Relaxed surfaces of N2Mg3 (R-3c)

Miller indices refer to the conventional cell with roughly a = 5.4 Å, c = 14.4 Å. A slab's termination, or an adsorbate's site, needn't be the most stable one. Unless it was free, the lattice is the bulk crystal's, which may come from another functional.

A (01-12) slab (18 Mg and 12 N atoms), relaxed in r2SCAN:
30
Lattice="5.3859 0 0 0 5.6848 0 0 0 24.4629" pbc="T T F"
Mg 1.769 0.739 7.292
Mg 0.924 3.582 7.292
N 0.044 1.739 7.506
N 2.649 4.581 7.506
Mg 4.288 0.114 8.17
Mg 3.791 2.957 8.17
N 2.7 1.396 9.12
N 5.378 4.239 9.12
Mg 0.773 2.164 9.531
Mg 1.92 5.007 9.531
Mg 3.51 1.189 11.043
Mg 4.569 4.032 11.043
N 5.383 2.022 11.43
N 2.696 4.865 11.43
Mg 1.089 0.437 12.231
Mg 1.604 3.279 12.231
N 2.696 1.693 13.033
N 5.383 4.535 13.033
Mg 4.569 2.526 13.42
Mg 3.51 5.369 13.42
Mg 1.92 1.551 14.932
Mg 0.773 4.394 14.932
N 5.378 2.319 15.343
N 2.7 5.162 15.343
Mg 4.288 0.759 16.293
Mg 3.791 3.601 16.293
N 2.649 1.977 16.957
N 0.044 4.819 16.957
Mg 1.769 0.134 17.171
Mg 0.924 2.976 17.171

A (10-14) slab (48 Mg and 32 N atoms), relaxed in r2SCAN:
80
Lattice="7.831 0 0 0 10.7718 0 0 0 25.6582" pbc="T T F"
Mg 3.331 1.295 7.595
Mg 7.247 4.091 7.595
Mg 7.614 0.612 8.031
Mg 3.699 4.774 8.031
Mg 7.621 6.578 7.999
Mg 3.705 9.58 7.999
N 1.846 0.015 8.254
N 5.181 0.186 8.295
N 1.265 5.2 8.295
N 5.762 5.371 8.254
N 7.339 2.51 8.78
N 3.423 2.875 8.78
N 3.259 7.917 8.905
N 7.175 8.241 8.905
Mg 5.201 7.274 9.042
Mg 1.286 8.883 9.042
Mg 5.331 2.057 9.116
Mg 1.415 3.329 9.116
Mg 2.229 6.434 9.91
Mg 6.144 9.723 9.91
Mg 2.448 0.986 10.068
Mg 6.364 4.4 10.068
Mg 7.455 1.876 10.852
Mg 3.54 3.51 10.852
Mg 7.361 7.368 10.875
Mg 3.446 8.79 10.875
N 1.539 2.645 11.163
N 5.455 2.741 11.163
N 1.44 8.067 11.223
N 5.356 8.091 11.223
N 6.993 0.004 11.59
N 3.078 5.382 11.59
N 7 5.436 11.684
N 3.084 10.722 11.684
Mg 4.988 0.829 11.96
Mg 1.073 4.557 11.96
Mg 4.961 6.217 11.98
Mg 1.046 9.941 11.98
Mg 2.145 6.962 12.807
Mg 6.06 9.196 12.807
Mg 2.193 1.576 12.851
Mg 6.109 3.81 12.851
Mg 7.208 0.831 13.678
Mg 3.292 4.555 13.678
Mg 7.181 6.214 13.698
Mg 3.265 9.943 13.698
N 5.169 0.05 13.974
N 1.254 5.336 13.974
N 5.176 5.39 14.068
N 1.26 10.767 14.068
N 2.898 2.681 14.435
N 6.813 2.705 14.435
N 2.799 8.031 14.495
N 6.714 8.127 14.495
Mg 4.808 1.982 14.783
Mg 0.893 3.404 14.783
Mg 4.714 7.261 14.806
Mg 0.798 8.896 14.806
Mg 1.89 6.372 15.59
Mg 5.805 9.786 15.59
Mg 2.109 1.049 15.748
Mg 6.025 4.337 15.748
Mg 6.838 7.443 16.543
Mg 2.923 8.715 16.543
Mg 6.968 1.888 16.616
Mg 3.052 3.497 16.616
N 1.079 2.531 16.753
N 4.994 2.855 16.753
N 4.83 7.896 16.878
N 0.915 8.261 16.878
N 2.492 5.401 17.404
N 6.988 5.572 17.363
N 3.073 10.586 17.363
N 6.407 10.756 17.404
Mg 4.555 5.998 17.627
Mg 0.639 10.16 17.627
Mg 4.548 1.192 17.66
Mg 0.633 4.194 17.66
Mg 1.007 6.68 18.063
Mg 4.923 9.477 18.063

A (11-20) slab (24 Mg and 16 N atoms), relaxed in r2SCAN:
40
Lattice="5.6848 0 0 0.5821 7.8094 0 0 0 24.566" pbc="T T F"
Mg 3.279 5.857 7.38
Mg 0.865 0.805 7.624
Mg 5.111 3.1 7.624
N 4.61 1.16 8.269
N 1.366 2.744 8.269
N 4.788 4.998 8.255
N 1.769 6.716 8.255
Mg 1.194 4.714 8.922
Mg 5.364 7 8.922
Mg 2.988 1.952 9.269
Mg 0.146 1.952 9.944
Mg 4.019 4.69 10.168
Mg 2.539 7.024 10.168
N 2.004 5.043 10.904
N 4.554 6.671 10.904
N 1.744 1.121 10.957
N 4.232 2.784 10.957
Mg 3.759 0.784 11.717
Mg 2.216 3.121 11.717
Mg 0.437 5.857 11.993
Mg 3.279 5.857 12.573
Mg 0.917 0.784 12.849
Mg 5.059 3.121 12.849
N 4.586 1.121 13.609
N 1.39 2.784 13.609
N 4.847 5.043 13.662
N 1.711 6.671 13.662
Mg 1.177 4.69 14.398
Mg 5.381 7.024 14.398
Mg 2.988 1.952 14.622
Mg 0.146 1.952 15.297
Mg 4.036 4.714 15.644
Mg 2.522 7 15.644
N 1.768 1.16 16.297
N 4.208 2.744 16.297
N 1.946 4.998 16.311
N 4.612 6.716 16.311
Mg 3.707 0.805 16.942
Mg 2.269 3.1 16.942
Mg 0.437 5.857 17.186

A (0001) slab (18 Mg and 12 N atoms), relaxed in r2SCAN:
30
Lattice="5.3859 0 0 -2.693 4.6643 0 0 0 27.9761" pbc="T T F"
N 0 0 7.569
Mg 1.867 0.027 8.079
Mg 4.428 1.603 8.079
Mg 1.783 3.033 8.079
N 0 3.11 9.008
N 2.693 1.555 9.333
Mg 0.795 1.681 10.377
Mg -1.635 3.136 10.377
Mg 0.84 4.512 10.377
N 0 0 11.331
N 0 3.11 11.912
Mg -0.793 1.4 12.802
Mg 1.877 3.277 12.802
Mg -1.084 4.651 12.802
N 2.693 1.555 13.651
N 0 0 14.325
Mg 3.486 0.155 15.175
Mg 1.084 1.568 15.175
Mg 3.509 2.942 15.175
N 0 3.11 16.064
N 2.693 1.555 16.645
Mg -0.84 1.707 17.599
Mg 1.635 3.083 17.599
Mg -0.795 4.538 17.599
N 0 0 18.643
N 0 3.11 18.968
Mg 0.826 1.527 19.897
Mg -1.783 3.186 19.897
Mg 0.957 4.616 19.897
N 2.693 1.555 20.407
